Relaxed structures from a DFT study of MoI3 (P63/mcm)

They can include metastable forms and reference structures, such as a clean host or a free molecule. Learned potentials proposed many of the starting structures, and made any amorphous part.

A crystal (MoI3), relaxed in rev-vdW-DF2:
{"group": "P6_3/mcm", "cell": {"a": 6.927, "c": 6.642}, "sites": [["I", "6g", 0, 0.3157, 0.25], ["Mo", "2b", 0, 0, 0]]}

A crystal (MoI3), relaxed in rev-vdW-DF2:
{"group": "P6_3/mcm", "cell": {"a": 7.149, "c": 6.474}, "sites": [["I", "6g", 0, 0.3176, 0.25], ["Mo", "2b", 0, 0, 0]]}

A crystal (MoI3), relaxed in rev-vdW-DF2:
{"group": "Pmmn", "origin": 2, "cell": {"a": 6.042, "b": 12.596, "c": 7.323}, "sites": [["I", "2a", 0.25, 0.25, 0.3951], ["I", "2b", 0.25, 0.75, 0.958], ["I", "4e", 0.25, 0.0764, 0.9093], ["I", "4e", 0.25, 0.598, 0.4124], ["Mo", "4f", 0.0552, 0.25, 0.7385]]}
